Computed properties of Cs2PdH3Cl (Amm2)

This crystal was derived from K2PdF3Cl (Amm2; itself a constructed crystal) by replacing K by Cs, then replacing F by H.

How was it computed?
HSE06: hybrid DFT (our DFT code), gave the structure
r2SCAN: meta-GGA DFT (our DFT code), relaxed for itself
PET-MAD-S 1.6+D3(BJ): machine-learned potential, relaxed for itself

Computing times, on virtual CPUs of a shared AMD EPYC server
Method | k-points | One run
HSE06 (our DFT code) | 6×4×4 | 56 s on 2 CPUs
r2SCAN (our DFT code) | 6×4×4 | 38 s on 1 CPU
TPSS (Quantum ESPRESSO) | 6×4×4 | not given
LC-ωPBE (our DFT code) | 4×3×3 | 74 s on 1 CPU
HSE06+BSE (VASP) | 7×4×4 | not given
PET-MAD-S 1.6+D3(BJ) | n/a | under 1 s on 1 CPU
One run is the wall time to compute the 7-atom cell from scratch, at fixed geometry with those k-points, plus any analysis of its bands, orbitals and charges, which differs between methods. Semilocal runs correct the energies, forces and stresses of LC-ωPBE (our DFT code) for a coarse k-mesh, and a single run's time leaves them out. The time of a method with +BSE in its name includes its semilocal bands and screening, but not the run whose gap it borrows.

What does the calculation predict?
Property | HSE06 | r2SCAN | PET-MAD-S 1.6+D3(BJ)
Band gap (eV) | 3.57 | 2.70 | n/a
Formation energy (eV/atom) | −0.708 | −0.732 | −0.722
Volume per atom (Å³) | 26.42 | 25.03 | 23.05
Bulk modulus (GPa) | n/a | n/a | 14
Harmonic-mean electron mass (m_e) | n/a | 0.447 | n/a
Harmonic-mean hole mass (m_e) | n/a | 1.32 | n/a

In HSE06 the gap is direct. LC-ωPBE typically makes a semiconductor's gap 4.5 eV too wide. The hybrid LC-ωPBE in our DFT code disagrees on the band gap, giving 8.49 eV. Excitons were added by the Bethe-Salpeter equation (HSE06+BSE, in VASP), on r2SCAN bands moved rigidly to the gap of HSE06. In tests, such excitons' binding energies lay 10 to 90% above those of published calculations. The ions are held still. In a polar crystal their screening weakens the real binding, at times severalfold if it is well under 1 eV. HSE06's gap is often 1 to 3 eV too narrow in a wide-gap crystal, and about 1 eV in a thin film, which puts the excitons too low by as much, and an index up to 15% too high. In HSE06+BSE, the lowest direct exciton's binding energy is 1.93 eV and the lowest bright exciton's energy is 2.60 eV. The binding energy counts from the smallest direct gap, and that exciton is dark or weak.

What is known of its stability?
At 0 K, HSE06 finds no imaginary vibration at the zone centre.

Where are the atoms?
The crystal is orthorhombic (Amm2). Its primitive cell in POSCAR format:
Cs2PdH3Cl
1.0
4.4351 0 0
0 4.9275 4.2319
0 -4.9275 4.2319
H Cl Cs Pd
3 1 2 1
Direct
0.5 0.079 0.079
0.5 0.4168 0.0825
0.5 0.0825 0.4168
0.5 0.555 0.555
0 0.2301 0.7508
0 0.7508 0.2301
0.5 0.2621 0.2621

Cs has 2 Cl at 3.43 and 6 H at 3.15 to 3.33 Å.